Relaxed surfaces of Zr9C2N4 (P-3c1)

Miller indices refer to the conventional cell with roughly a = 5.7 Å, c = 15.9 Å. A slab's termination, or an adsorbate's site, needn't be the most stable one. Unless it was free, the lattice is the bulk crystal's, which may come from another functional.

A (01-12) slab (8 C, 16 N and 36 Zr atoms, net moment 4.8 μB), relaxed in r2SCAN:
60
Lattice="5.6834 0 0 0 18.6606 0 0 0 21.9208" pbc="T T F"
Zr 1.808 5.092 7.637
Zr 1.02 8.206 7.649
Zr 1.033 14.423 7.637
Zr 1.822 17.537 7.649
Zr 1.074 1.996 7.698
Zr 1.768 11.326 7.698
C 2.884 7.186 8.01
C 5.641 16.517 8.01
N 2.865 0.972 8.088
N 5.669 4.051 8.08
N 5.66 10.303 8.088
N 2.856 13.382 8.08
Zr 3.864 2.875 8.783
Zr 4.7 5.973 8.788
Zr 3.847 9.093 8.803
Zr 4.661 12.205 8.783
Zr 3.825 15.303 8.788
Zr 4.678 18.424 8.803
N 0.016 1.681 9.573
C 2.839 4.781 9.572
N 0.001 7.9 9.565
N 2.826 11.011 9.573
C 0.002 14.112 9.572
N 2.841 17.231 9.565
Zr 1.9 0.553 10.266
Zr 0.925 3.68 10.29
Zr 1.907 6.799 10.284
Zr 0.941 9.883 10.266
Zr 1.916 13.011 10.29
Zr 0.935 16.13 10.284
Zr 4.758 1.512 11.631
Zr 4.748 7.724 11.637
Zr 3.767 10.843 11.631
Zr 3.777 17.054 11.637
Zr 3.783 4.64 11.655
Zr 4.742 13.97 11.655
C 2.844 0.411 12.348
N 5.667 3.512 12.347
C 5.681 9.742 12.348
N 2.858 12.842 12.347
N 2.843 6.623 12.356
N 5.682 15.953 12.356
Zr 1.819 2.318 13.138
Zr 1.005 5.43 13.118
Zr 1.858 8.55 13.133
Zr 1.022 11.648 13.138
Zr 1.837 14.76 13.118
Zr 0.983 17.88 13.133
N 0.015 1.141 13.841
N 2.818 4.221 13.833
N 2.827 10.472 13.841
N 0.023 13.551 13.833
C 0.042 7.337 13.911
C 2.799 16.667 13.911
Zr 4.61 3.197 14.223
Zr 3.915 12.527 14.223
Zr 3.875 0.101 14.284
Zr 3.862 6.317 14.272
Zr 4.65 9.431 14.284
Zr 4.663 15.647 14.272

A (01-12) slab with H added as an adsorbate (8 C, 1 H, 16 N and 36 Zr atoms, net moment 4.1 μB), relaxed in r2SCAN with the first 30 atoms held:
61
Lattice="5.6834 0 0 0 18.6606 0 0 0 21.9208" pbc="T T F"
Zr 1.074 1.996 6.448
Zr 1.808 5.092 6.387
Zr 1.02 8.206 6.399
Zr 1.768 11.326 6.448
Zr 1.033 14.423 6.387
Zr 1.822 17.537 6.399
N 2.865 0.972 6.838
N 5.669 4.051 6.83
C 2.884 7.186 6.76
N 5.66 10.303 6.838
N 2.856 13.382 6.83
C 5.641 16.517 6.76
Zr 3.864 2.875 7.533
Zr 4.7 5.973 7.538
Zr 4.661 12.205 7.533
Zr 3.825 15.303 7.538
Zr 3.847 9.093 7.553
Zr 4.678 18.424 7.553
N 0.016 1.681 8.323
C 2.839 4.781 8.322
N 0.001 7.9 8.315
N 2.826 11.011 8.323
C 0.002 14.112 8.322
N 2.841 17.231 8.315
Zr 1.9 0.553 9.016
Zr 0.925 3.68 9.04
Zr 1.907 6.799 9.034
Zr 0.941 9.883 9.016
Zr 1.916 13.011 9.04
Zr 0.935 16.13 9.034
Zr 4.756 1.511 10.379
Zr 3.78 4.634 10.401
Zr 4.755 7.718 10.393
Zr 3.773 10.837 10.384
Zr 4.738 13.971 10.405
Zr 3.772 17.054 10.385
C 2.843 0.411 11.097
N 5.668 3.508 11.095
N 2.846 6.612 11.102
C 0.016 9.743 11.106
N 2.849 12.841 11.1
N 5.676 15.961 11.103
Zr 1.819 2.314 11.889
Zr 1.005 5.422 11.867
Zr 1.879 8.544 11.88
Zr 1.042 11.657 11.916
Zr 1.836 14.771 11.865
Zr 0.98 17.879 11.881
N 0.01 1.139 12.59
N 2.812 4.211 12.582
N 2.853 10.468 12.609
N 0.022 13.572 12.552
C 0.039 7.325 12.662
C 2.791 16.674 12.666
Zr 3.872 0.101 13.035
Zr 4.608 3.191 12.971
Zr 3.862 6.292 13.024
Zr 4.684 9.397 13.028
Zr 3.932 12.511 12.95
Zr 4.656 15.64 13.02
H 5.484 11.179 13.665

A (01-12) slab with Cl added as an adsorbate (8 C, 1 Cl, 16 N and 36 Zr atoms, net moment 4 μB), relaxed in r2SCAN with the first 30 atoms held:
61
Lattice="5.6834 0 0 0 18.6606 0 0 0 21.9208" pbc="T T F"
Zr 1.074 1.996 6.448
Zr 1.808 5.092 6.387
Zr 1.02 8.206 6.399
Zr 1.768 11.326 6.448
Zr 1.033 14.423 6.387
Zr 1.822 17.537 6.399
N 2.865 0.972 6.838
N 5.669 4.051 6.83
C 2.884 7.186 6.76
N 5.66 10.303 6.838
N 2.856 13.382 6.83
C 5.641 16.517 6.76
Zr 3.864 2.875 7.533
Zr 4.7 5.973 7.538
Zr 4.661 12.205 7.533
Zr 3.825 15.303 7.538
Zr 3.847 9.093 7.553
Zr 4.678 18.424 7.553
N 0.016 1.681 8.323
C 2.839 4.781 8.322
N 0.001 7.9 8.315
N 2.826 11.011 8.323
C 0.002 14.112 8.322
N 2.841 17.231 8.315
Zr 1.9 0.553 9.016
Zr 0.925 3.68 9.04
Zr 1.907 6.799 9.034
Zr 0.941 9.883 9.016
Zr 1.916 13.011 9.04
Zr 0.935 16.13 9.034
Zr 4.748 1.51 10.392
Zr 3.786 4.64 10.409
Zr 4.753 7.723 10.385
Zr 3.769 10.842 10.379
Zr 4.748 13.964 10.402
Zr 3.765 17.041 10.384
C 2.829 0.414 11.114
N 5.668 3.52 11.104
N 2.849 6.639 11.098
C 5.682 9.744 11.096
N 2.859 12.84 11.096
N 5.676 15.943 11.1
Zr 1.769 2.325 11.908
Zr 1.002 5.434 11.864
Zr 1.86 8.549 11.879
Zr 1.023 11.646 11.889
Zr 1.837 14.752 11.863
Zr 0.964 17.863 11.871
N 2.83 4.248 12.532
N 5.661 1.125 12.571
N 2.833 10.47 12.59
N 0.032 13.545 12.583
C 0.048 7.345 12.664
C 2.802 16.66 12.655
Zr 3.839 0.066 13.046
Zr 4.589 3.193 12.983
Zr 3.865 6.315 13.017
Zr 4.655 9.433 13.034
Zr 3.919 12.524 12.971
Zr 4.662 15.634 13.023
Cl 2.872 1.861 14.626

A (01-12) slab with Cl added as an adsorbate (8 C, 1 Cl, 16 N and 36 Zr atoms, net moment 3.9 μB), relaxed in r2SCAN with the first 30 atoms held:
61
Lattice="5.6834 0 0 0 18.6606 0 0 0 21.9208" pbc="T T F"
Zr 1.074 1.996 6.448
Zr 1.808 5.092 6.387
Zr 1.02 8.206 6.399
Zr 1.768 11.326 6.448
Zr 1.033 14.423 6.387
Zr 1.822 17.537 6.399
N 2.865 0.972 6.838
N 5.669 4.051 6.83
C 2.884 7.186 6.76
N 5.66 10.303 6.838
N 2.856 13.382 6.83
C 5.641 16.517 6.76
Zr 3.864 2.875 7.533
Zr 4.7 5.973 7.538
Zr 4.661 12.205 7.533
Zr 3.825 15.303 7.538
Zr 3.847 9.093 7.553
Zr 4.678 18.424 7.553
N 0.016 1.681 8.323
C 2.839 4.781 8.322
N 0.001 7.9 8.315
N 2.826 11.011 8.323
C 0.002 14.112 8.322
N 2.841 17.231 8.315
Zr 1.9 0.553 9.016
Zr 0.925 3.68 9.04
Zr 1.907 6.799 9.034
Zr 0.941 9.883 9.016
Zr 1.916 13.011 9.04
Zr 0.935 16.13 9.034
Zr 4.76 1.511 10.386
Zr 3.78 4.634 10.413
Zr 4.751 7.721 10.386
Zr 3.769 10.844 10.381
Zr 4.746 13.971 10.406
Zr 3.77 17.049 10.389
C 2.847 0.415 11.102
N 5.649 3.53 11.105
N 2.846 6.626 11.105
C 5.68 9.743 11.098
N 2.859 12.845 11.098
N 5.681 15.952 11.103
Zr 1.79 2.322 11.841
Zr 0.996 5.42 11.868
Zr 1.855 8.545 11.882
Zr 1.024 11.649 11.89
Zr 1.841 14.765 11.866
Zr 0.974 17.878 11.869
N 0.021 1.144 12.543
N 2.821 4.212 12.566
N 2.831 10.471 12.59
N 0.032 13.555 12.585
C 0.038 7.336 12.663
C 2.809 16.686 12.656
Zr 4.593 3.175 13.023
Zr 3.857 6.315 13.019
Zr 4.649 9.433 13.034
Zr 3.921 12.532 12.971
Zr 4.667 15.655 13.024
Zr 3.861 0.115 13.079
Cl 3.589 1.8 15.052

A (01-12) slab (8 C, 16 N and 36 Zr atoms), relaxed in RPBE:
60
Lattice="5.7209 0 0 0 18.7722 0 0 0 21.9602" pbc="T T F"
Zr 1.821 5.132 7.645
Zr 1.04 14.518 7.645
Zr 1.073 2.011 7.708
Zr 1.026 8.259 7.661
Zr 1.787 11.397 7.708
Zr 1.834 17.645 7.661
C 2.905 7.229 8.003
C 5.676 16.615 8.003
N 2.887 0.983 8.066
N 5.698 4.083 8.06
N 5.695 10.369 8.066
N 2.883 13.469 8.06
Zr 3.884 2.9 8.788
Zr 4.728 6.011 8.794
Zr 3.872 9.149 8.805
Zr 4.698 12.286 8.788
Zr 3.853 15.397 8.794
Zr 4.71 18.535 8.805
N 0.013 1.697 9.59
C 2.857 4.815 9.59
N 0.003 7.951 9.582
N 2.847 11.083 9.59
C 0.003 14.201 9.59
N 2.858 17.337 9.582
Zr 1.918 0.563 10.285
Zr 0.932 3.709 10.309
Zr 1.927 6.843 10.302
Zr 0.943 9.949 10.285
Zr 1.928 13.095 10.309
Zr 0.933 16.23 10.302
Zr 4.789 1.522 11.652
Zr 3.803 4.667 11.676
Zr 4.787 7.773 11.658
Zr 3.793 10.908 11.652
Zr 4.778 14.053 11.676
Zr 3.794 17.159 11.658
C 2.864 0.415 12.371
N 5.708 3.533 12.37
N 2.863 6.666 12.378
C 5.718 9.801 12.371
N 2.874 12.919 12.37
N 5.718 16.052 12.378
Zr 1.837 2.331 13.172
Zr 1.011 5.468 13.155
Zr 1.868 8.606 13.166
Zr 1.023 11.717 13.172
Zr 1.849 14.854 13.155
Zr 0.993 17.992 13.166
N 0.023 1.147 13.9
N 2.834 4.247 13.894
N 2.838 10.533 13.9
N 0.026 13.633 13.894
C 0.044 7.388 13.957
C 2.816 16.774 13.957
Zr 3.9 0.098 14.316
Zr 4.648 3.22 14.252
Zr 3.887 6.357 14.299
Zr 4.681 9.485 14.316
Zr 3.934 12.606 14.252
Zr 4.695 15.743 14.299

A (01-12) slab with H added as an adsorbate (8 C, 1 H, 16 N and 36 Zr atoms), relaxed in RPBE with the first 30 atoms held:
61
Lattice="5.7209 0 0 0 18.7722 0 0 0 21.9602" pbc="T T F"
Zr 1.821 5.132 6.395
Zr 1.026 8.259 6.411
Zr 1.04 14.518 6.395
Zr 1.834 17.645 6.411
Zr 1.073 2.011 6.458
Zr 1.787 11.397 6.458
N 2.887 0.983 6.816
N 5.698 4.083 6.81
C 2.905 7.229 6.753
N 5.695 10.369 6.816
N 2.883 13.469 6.81
C 5.676 16.615 6.753
Zr 3.884 2.9 7.538
Zr 4.728 6.011 7.544
Zr 4.698 12.286 7.538
Zr 3.853 15.397 7.544
Zr 3.872 9.149 7.555
Zr 4.71 18.535 7.555
N 0.013 1.697 8.34
C 2.857 4.815 8.34
N 0.003 7.951 8.332
N 2.847 11.083 8.34
C 0.003 14.201 8.34
N 2.858 17.337 8.332
Zr 1.918 0.563 9.035
Zr 0.943 9.949 9.035
Zr 0.932 3.709 9.059
Zr 1.927 6.843 9.052
Zr 1.928 13.095 9.059
Zr 0.933 16.23 9.052
Zr 4.787 1.521 10.4
Zr 3.801 4.663 10.423
Zr 4.792 7.766 10.417
Zr 3.799 10.903 10.405
Zr 4.77 14.058 10.427
Zr 3.789 17.159 10.409
C 2.862 0.415 11.119
N 5.708 3.529 11.116
N 2.868 6.654 11.126
C 0.018 9.804 11.127
N 2.868 12.921 11.123
N 5.71 16.063 11.123
Zr 1.835 2.328 11.924
Zr 1.012 5.461 11.901
Zr 1.891 8.602 11.917
Zr 1.846 14.866 11.9
Zr 0.987 17.99 11.915
Zr 1.053 11.725 11.958
N 2.823 4.236 12.638
N 0.028 13.657 12.601
N 0.016 1.147 12.652
C 0.037 7.373 12.708
N 2.87 10.526 12.658
C 2.805 16.783 12.711
Zr 4.645 3.217 12.998
Zr 3.961 12.586 12.987
Zr 4.682 15.735 13.049
Zr 3.894 0.101 13.067
Zr 3.888 6.332 13.06
Zr 4.722 9.463 13.059
H 5.515 11.247 13.722

A (01-12) slab with OH added as an adsorbate (8 C, 1 H, 16 N, 1 O and 36 Zr atoms), relaxed in RPBE with the first 30 atoms held:
62
Lattice="5.7209 0 0 0 18.7722 0 0 0 21.9602" pbc="T T F"
Zr 1.821 5.132 6.395
Zr 1.026 8.259 6.411
Zr 1.04 14.518 6.395
Zr 1.834 17.645 6.411
Zr 1.073 2.011 6.458
Zr 1.787 11.397 6.458
N 2.887 0.983 6.816
N 5.698 4.083 6.81
C 2.905 7.229 6.753
N 5.695 10.369 6.816
N 2.883 13.469 6.81
C 5.676 16.615 6.753
Zr 3.884 2.9 7.538
Zr 4.728 6.011 7.544
Zr 4.698 12.286 7.538
Zr 3.853 15.397 7.544
Zr 3.872 9.149 7.555
Zr 4.71 18.535 7.555
N 0.013 1.697 8.34
C 2.857 4.815 8.34
N 0.003 7.951 8.332
N 2.847 11.083 8.34
C 0.003 14.201 8.34
N 2.858 17.337 8.332
Zr 1.918 0.563 9.035
Zr 0.943 9.949 9.035
Zr 0.932 3.709 9.059
Zr 1.927 6.843 9.052
Zr 1.928 13.095 9.059
Zr 0.933 16.23 9.052
Zr 4.787 1.523 10.403
Zr 3.801 4.67 10.428
Zr 4.79 7.771 10.414
Zr 3.796 10.905 10.404
Zr 4.777 14.052 10.433
Zr 3.792 17.155 10.409
C 2.864 0.417 11.121
N 5.707 3.537 11.121
N 2.863 6.664 11.129
C 5.718 9.804 11.123
N 2.909 12.942 11.13
N 5.716 16.053 11.131
Zr 1.834 2.332 11.924
Zr 1.005 5.476 11.908
Zr 1.874 8.609 11.906
Zr 1.07 11.727 11.851
Zr 1.855 14.845 11.912
Zr 0.995 17.986 11.916
N 2.826 4.248 12.644
N 2.828 10.531 12.578
N 0.033 13.615 12.635
N 0.02 1.147 12.65
C 0.026 7.407 12.711
C 2.816 16.775 12.711
Zr 4.643 3.227 13.002
Zr 3.901 0.1 13.067
Zr 3.879 6.367 13.06
Zr 4.7 9.52 13.123
Zr 3.971 12.553 13.069
Zr 4.691 15.734 13.051
O 4.701 11.159 14.674
H 5.489 11.393 15.189

A (01-12) slab with OH added as an adsorbate (8 C, 1 H, 16 N, 1 O and 36 Zr atoms), relaxed in RPBE with the first 30 atoms held:
62
Lattice="5.7209 0 0 0 18.7722 0 0 0 21.9602" pbc="T T F"
Zr 1.821 5.132 6.395
Zr 1.026 8.259 6.411
Zr 1.04 14.518 6.395
Zr 1.834 17.645 6.411
Zr 1.073 2.011 6.458
Zr 1.787 11.397 6.458
N 2.887 0.983 6.816
N 5.698 4.083 6.81
C 2.905 7.229 6.753
N 5.695 10.369 6.816
N 2.883 13.469 6.81
C 5.676 16.615 6.753
Zr 3.884 2.9 7.538
Zr 4.728 6.011 7.544
Zr 4.698 12.286 7.538
Zr 3.853 15.397 7.544
Zr 3.872 9.149 7.555
Zr 4.71 18.535 7.555
N 0.013 1.697 8.34
C 2.857 4.815 8.34
N 0.003 7.951 8.332
N 2.847 11.083 8.34
C 0.003 14.201 8.34
N 2.858 17.337 8.332
Zr 1.918 0.563 9.035
Zr 0.943 9.949 9.035
Zr 0.932 3.709 9.059
Zr 1.927 6.843 9.052
Zr 1.928 13.095 9.059
Zr 0.933 16.23 9.052
Zr 4.786 1.522 10.4
Zr 3.8 4.663 10.423
Zr 4.798 7.757 10.408
Zr 3.801 10.906 10.41
Zr 4.772 14.06 10.427
Zr 3.791 17.159 10.409
C 2.862 0.416 11.119
N 5.709 3.531 11.117
N 2.871 6.653 11.125
C 0.018 9.806 11.136
N 2.881 12.925 11.13
N 5.712 16.07 11.122
Zr 1.835 2.328 11.924
Zr 1.011 5.459 11.9
Zr 1.893 8.59 11.904
Zr 1.079 11.73 11.942
Zr 1.849 14.862 11.902
Zr 0.989 17.99 11.916
N 2.824 4.238 12.64
N 2.868 10.509 12.643
N 0.025 13.672 12.584
N 0.016 1.147 12.651
C 0.038 7.381 12.709
C 2.807 16.784 12.709
Zr 4.645 3.218 13
Zr 3.982 12.579 13.011
Zr 3.893 0.099 13.067
Zr 3.89 6.338 13.06
Zr 4.742 9.458 13.075
Zr 4.684 15.73 13.05
O 5.447 11.225 14.174
H 0.4 11.484 14.821

A (10-10) slab with C2Zr9 beyond the crystal's formula (12 C, 20 N and 54 Zr atoms, net moment 5.7 μB), relaxed in r2SCAN:
86
Lattice="5.6834 0 0 0 15.8529 0 0 0 28.2457" pbc="T T F"
Zr 4.012 1.477 7.564
Zr 1.672 9.404 7.564
Zr 1.768 3.832 7.668
Zr 3.866 6.545 7.652
Zr 3.915 11.758 7.668
Zr 1.818 14.471 7.652
N 0.039 2.595 7.842
N 5.645 10.521 7.842
C 2.887 2.527 9.109
C 2.83 5.38 9.074
C 2.796 10.453 9.109
C 2.854 13.307 9.074
Zr 1.01 1.214 9.205
Zr 4.698 4.005 9.217
Zr 4.673 9.14 9.205
Zr 0.985 11.931 9.217
Zr 0.93 6.58 9.291
Zr 4.754 14.506 9.291
Zr 1.929 3.945 10.812
Zr 3.85 6.601 10.844
Zr 3.755 11.872 10.812
Zr 1.834 14.528 10.844
N 0.005 0.069 10.89
Zr 3.795 1.295 10.905
N 0.011 5.205 10.852
N 5.678 7.995 10.89
Zr 1.889 9.221 10.905
N 5.672 13.132 10.852
Zr 0.954 6.59 12.42
Zr 4.73 14.517 12.42
Zr 1.009 1.329 12.469
N 2.846 2.708 12.479
Zr 4.755 3.96 12.501
N 2.848 7.836 12.488
Zr 4.674 9.256 12.469
N 2.837 10.634 12.479
Zr 0.928 11.886 12.501
N 2.835 15.763 12.488
Zr 3.749 1.333 14.076
C 5.682 2.548 14.129
Zr 1.857 3.963 14.123
C 5.682 5.379 14.116
Zr 1.934 9.26 14.076
C 0.001 10.474 14.129
Zr 3.826 11.89 14.123
C 0.001 13.305 14.116
Zr 3.749 6.593 14.169
Zr 1.934 14.52 14.169
Zr 4.755 3.967 15.745
Zr 0.928 11.893 15.745
N 2.848 0.09 15.758
Zr 0.954 1.336 15.825
N 2.846 5.219 15.767
Zr 1.009 6.597 15.777
N 2.835 8.017 15.758
Zr 4.73 9.263 15.825
N 2.837 13.145 15.767
Zr 4.674 14.524 15.777
Zr 3.795 6.632 17.341
Zr 1.889 14.558 17.341
Zr 3.85 1.325 17.402
N 0.011 2.721 17.394
Zr 1.929 3.981 17.434
N 0.005 7.858 17.356
Zr 1.834 9.252 17.402
N 5.672 10.648 17.394
Zr 3.755 11.908 17.434
N 5.678 15.784 17.356
Zr 0.93 1.347 18.955
Zr 4.698 3.922 19.029
Zr 1.01 6.713 19.041
Zr 4.754 9.273 18.955
Zr 0.985 11.848 19.029
Zr 4.673 14.639 19.041
C 2.887 5.4 19.136
C 2.796 13.326 19.136
C 2.83 2.546 19.171
C 2.854 10.473 19.171
N 0.039 5.331 20.404
N 5.645 13.258 20.404
Zr 3.866 1.382 20.594
Zr 1.768 4.095 20.578
Zr 1.818 9.308 20.594
Zr 3.915 12.021 20.578
Zr 4.012 6.449 20.682
Zr 1.672 14.375 20.682

A (10-10) slab with N8Zr24 beyond the crystal's formula (4 C, 16 N and 42 Zr atoms, net moment 1.8 μB), relaxed in r2SCAN:
62
Lattice="5.6834 0 0 0 15.8529 0 0 0 24.9295" pbc="T T F"
Zr 1.066 1.234 7.639
Zr 4.618 9.16 7.639
Zr 4.61 4.034 7.665
Zr 0.986 6.59 7.685
Zr 1.073 11.961 7.665
Zr 4.697 14.517 7.685
N 0.016 0.082 9.086
N 5.648 5.191 9.089
N 5.667 8.009 9.086
N 0.035 13.118 9.089
Zr 1.877 3.901 9.241
Zr 3.783 6.629 9.245
Zr 3.806 11.827 9.241
Zr 1.901 14.555 9.245
Zr 3.784 1.311 9.29
Zr 1.899 9.237 9.29
Zr 0.902 6.577 10.736
Zr 4.781 14.503 10.736
Zr 1.005 1.321 10.802
Zr 4.678 9.248 10.802
N 2.834 2.703 10.853
Zr 4.727 3.967 10.856
N 2.822 7.843 10.853
N 2.85 10.629 10.853
Zr 0.956 11.893 10.856
N 2.861 15.77 10.853
Zr 3.762 1.335 12.432
Zr 1.922 9.261 12.432
C 5.677 2.541 12.472
Zr 1.833 3.963 12.465
C 5.677 5.386 12.458
Zr 3.762 6.592 12.498
C 0.006 10.467 12.472
Zr 3.851 11.89 12.465
C 0.006 13.312 12.458
Zr 1.922 14.518 12.498
N 2.822 0.083 14.077
Zr 4.727 3.96 14.074
N 2.834 5.223 14.076
Zr 1.005 6.605 14.127
N 2.861 8.01 14.077
Zr 0.956 11.886 14.074
N 2.85 13.15 14.076
Zr 4.678 14.532 14.127
Zr 0.902 1.35 14.193
Zr 4.781 9.276 14.193
Zr 3.784 6.616 15.64
Zr 1.899 14.542 15.64
Zr 3.783 1.297 15.685
Zr 1.877 4.026 15.689
Zr 1.901 9.224 15.685
Zr 3.806 11.952 15.689
N 5.648 2.735 15.841
N 0.016 7.844 15.844
N 0.035 10.662 15.841
N 5.667 15.771 15.844
Zr 0.986 1.336 17.244
Zr 4.697 9.263 17.244
Zr 4.61 3.892 17.264
Zr 1.066 6.692 17.29
Zr 1.073 11.818 17.264
Zr 4.618 14.619 17.29

A (10-10) slab with N6Zr24 beyond the crystal's formula (8 C, 22 N and 60 Zr atoms, net moment 1.1 μB), relaxed in r2SCAN:
90
Lattice="5.6834 0 0 0 15.8529 0 0 0 29.8514" pbc="T T F"
Zr 1.132 1.212 7.643
Zr 4.609 9.172 7.641
Zr 4.599 4.025 7.672
Zr 0.985 6.585 7.693
Zr 1.12 11.966 7.666
Zr 4.68 14.513 7.719
N 0.027 0.095 9.061
N 5.646 5.186 9.092
N 5.664 8.011 9.078
N 0.042 13.105 9.089
Zr 3.778 6.626 9.236
Zr 1.905 14.529 9.203
Zr 3.823 1.351 9.254
Zr 1.879 3.91 9.25
Zr 1.899 9.238 9.283
Zr 3.829 11.824 9.252
Zr 0.895 6.581 10.74
Zr 0.951 1.364 10.781
N 2.816 7.837 10.846
Zr 4.679 9.24 10.8
Zr 4.877 14.509 10.76
N 2.833 2.642 10.861
Zr 4.726 3.976 10.857
N 2.854 10.625 10.868
Zr 0.961 11.875 10.85
Zr 3.768 1.363 12.434
Zr 1.924 9.245 12.418
C 5.671 2.545 12.493
Zr 1.833 3.963 12.46
C 5.675 5.385 12.48
Zr 3.745 6.595 12.487
C 0.01 10.465 12.487
Zr 3.852 11.884 12.46
C 0.024 13.297 12.491
Zr 1.928 14.49 12.52
N 2.848 0.086 14.109
Zr 4.73 3.965 14.078
N 2.831 5.218 14.103
Zr 1.009 6.605 14.115
N 2.838 8.014 14.109
Zr 0.962 11.881 14.081
N 2.86 13.14 14.104
Zr 4.67 14.542 14.11
Zr 0.945 1.31 14.157
Zr 4.746 9.251 14.174
Zr 3.855 1.311 15.741
N 5.665 2.713 15.747
Zr 3.779 6.602 15.677
N 0.003 7.839 15.742
Zr 1.832 9.248 15.736
N 0.011 10.635 15.748
Zr 1.896 14.542 15.694
N 5.677 15.767 15.743
Zr 1.88 3.972 15.77
Zr 3.795 11.887 15.773
Zr 0.914 1.363 17.331
C 2.817 2.556 17.36
Zr 4.673 3.969 17.391
C 2.831 5.388 17.364
Zr 0.917 6.608 17.434
Zr 4.78 9.257 17.364
C 2.851 10.468 17.371
Zr 1.009 11.89 17.392
C 2.854 13.308 17.358
Zr 4.757 14.489 17.418
Zr 1.881 3.978 19.001
N 5.671 5.228 18.983
N 0.025 8.016 19.006
Zr 3.799 11.877 18.995
N 0.008 13.211 18.991
Zr 3.648 1.344 19.092
Zr 3.846 6.613 19.052
Zr 1.947 9.272 19.111
Zr 1.89 14.489 19.07
Zr 0.937 1.323 20.648
Zr 4.696 4.029 20.599
Zr 0.943 6.615 20.569
Zr 4.748 9.227 20.615
Zr 0.963 11.943 20.601
Zr 4.702 14.502 20.597
N 2.8 2.748 20.762
N 2.861 7.842 20.774
N 2.879 10.667 20.76
N 2.815 15.758 20.79
Zr 3.845 1.34 22.133
Zr 1.722 3.887 22.186
Zr 3.916 6.681 22.21
Zr 1.857 9.267 22.158
Zr 3.926 11.828 22.179
Zr 1.71 14.64 22.208

A (10-10) slab with C4N2Zr18 beyond the crystal's formula (12 C, 18 N and 54 Zr atoms, net moment 3 μB), relaxed in r2SCAN:
84
Lattice="5.6834 0 0 0 15.8529 0 0 0 28.2457" pbc="T T F"
Zr 4.017 1.479 7.564
Zr 3.894 6.628 7.649
Zr 1.752 14.412 7.636
Zr 1.775 3.859 7.673
Zr 1.736 9.284 7.658
Zr 3.797 11.826 7.695
N 0.041 2.6 7.826
C 2.894 2.537 9.101
C 2.846 5.404 9.053
C 2.798 10.44 9.12
C 2.826 13.287 9.085
Zr 1.014 1.216 9.19
Zr 4.705 4.019 9.204
Zr 0.947 11.908 9.247
Zr 0.931 6.575 9.305
Zr 4.735 9.173 9.266
Zr 4.739 14.525 9.29
Zr 1.935 3.952 10.807
Zr 3.851 6.614 10.832
Zr 3.754 11.859 10.792
Zr 1.826 14.527 10.841
N 0.004 0.071 10.883
Zr 3.795 1.3 10.903
N 0.008 5.207 10.858
N 0.011 7.997 10.914
Zr 1.898 9.236 10.889
N 5.658 13.135 10.852
Zr 0.957 6.596 12.425
Zr 4.727 14.518 12.418
Zr 1.008 1.332 12.459
N 2.848 2.712 12.477
Zr 4.757 3.959 12.497
N 2.843 7.83 12.5
Zr 4.66 9.251 12.478
N 2.839 10.636 12.487
Zr 0.938 11.894 12.501
N 2.834 15.766 12.488
Zr 3.753 1.332 14.076
C 0.005 2.545 14.128
Zr 1.857 3.96 14.121
C 5.679 5.374 14.123
Zr 1.932 9.26 14.081
C 0.004 10.479 14.123
Zr 3.826 11.893 14.125
C 5.679 13.308 14.118
Zr 3.751 6.593 14.165
Zr 1.931 14.521 14.17
Zr 4.745 3.959 15.745
N 2.84 8.023 15.746
Zr 0.926 11.894 15.749
N 2.85 0.087 15.758
Zr 0.956 1.335 15.827
N 2.844 5.217 15.759
Zr 1.024 6.602 15.767
Zr 4.726 9.257 15.82
N 2.835 13.141 15.769
Zr 4.675 14.521 15.787
N 5.673 7.856 17.332
Zr 1.889 14.552 17.343
Zr 3.857 1.326 17.405
N 0.025 2.718 17.394
Zr 3.785 6.617 17.357
Zr 1.832 9.239 17.414
N 5.675 10.646 17.387
Zr 3.748 11.901 17.439
N 5.68 15.782 17.363
Zr 1.929 3.994 17.454
Zr 4.753 9.278 18.941
Zr 0.944 1.328 18.955
Zr 4.736 3.945 18.999
Zr 0.949 6.68 18.98
Zr 0.978 11.834 19.041
C 2.886 5.413 19.126
C 2.789 13.316 19.144
Zr 4.669 14.637 19.056
C 2.857 2.566 19.161
C 2.837 10.449 19.193
N 5.643 13.253 20.42
Zr 3.931 1.441 20.61
Zr 1.887 4.027 20.551
Zr 3.947 6.569 20.588
Zr 1.789 9.225 20.596
Zr 3.908 11.994 20.573
Zr 1.667 14.374 20.682

A (10-10) slab with N8Zr30 beyond the crystal's formula (4 C, 16 N and 48 Zr atoms, net moment 0.8 μB), relaxed in r2SCAN:
68
Lattice="5.6834 0 0 0 15.8529 0 0 0 26.5412" pbc="T T F"
Zr 4.552 3.938 7.647
Zr 1.122 11.741 7.638
Zr 0.956 1.266 7.687
Zr 1.128 6.662 7.683
Zr 4.686 9.195 7.727
Zr 4.604 14.588 7.676
N 5.641 2.723 9.036
N 0.044 7.827 9.109
N 0.052 10.643 9.074
N 5.632 15.748 9.111
Zr 3.768 1.345 9.21
Zr 1.853 3.927 9.218
Zr 3.831 6.566 9.211
Zr 1.918 9.227 9.23
Zr 3.835 11.899 9.248
Zr 1.883 14.465 9.228
Zr 0.876 1.292 10.742
C 2.808 2.641 10.834
Zr 4.727 3.94 10.796
Zr 4.902 9.242 10.774
Zr 0.953 11.915 10.791
Zr 0.852 6.612 10.851
C 2.85 13.204 10.889
Zr 4.747 14.54 10.86
Zr 3.857 11.93 12.449
N 0.002 0.088 12.456
Zr 3.782 1.351 12.486
Zr 1.856 3.908 12.458
N 5.677 5.204 12.459
Zr 3.88 6.637 12.487
N 0.014 7.988 12.486
Zr 1.903 9.197 12.53
N 0.017 13.138 12.489
Zr 1.824 14.518 12.477
Zr 4.745 14.582 14.011
Zr 1.038 1.289 14.054
N 2.835 2.723 14.082
Zr 4.697 4.019 14.083
Zr 0.941 6.575 14.055
N 2.844 7.838 14.085
Zr 4.666 9.262 14.064
N 2.858 10.641 14.052
Zr 1.015 11.849 14.093
N 2.856 15.791 14.055
Zr 3.694 1.314 15.691
Zr 1.885 3.986 15.745
C 5.649 5.286 15.707
Zr 1.905 9.24 15.681
C 0.008 10.575 15.652
Zr 3.718 6.634 15.799
Zr 3.795 11.864 15.751
Zr 2.061 14.537 15.768
Zr 0.989 1.36 17.33
Zr 4.695 3.999 17.324
Zr 0.926 6.582 17.331
Zr 4.725 9.314 17.313
Zr 0.993 11.88 17.293
Zr 4.759 14.552 17.311
N 2.886 0.1 17.432
N 2.79 8.031 17.43
N 2.799 5.204 17.505
N 2.894 13.137 17.467
Zr 1.845 14.584 18.814
Zr 3.97 1.265 18.858
Zr 1.711 3.989 18.894
Zr 3.797 6.66 18.854
Zr 1.762 9.192 18.865
Zr 3.964 12.038 18.903
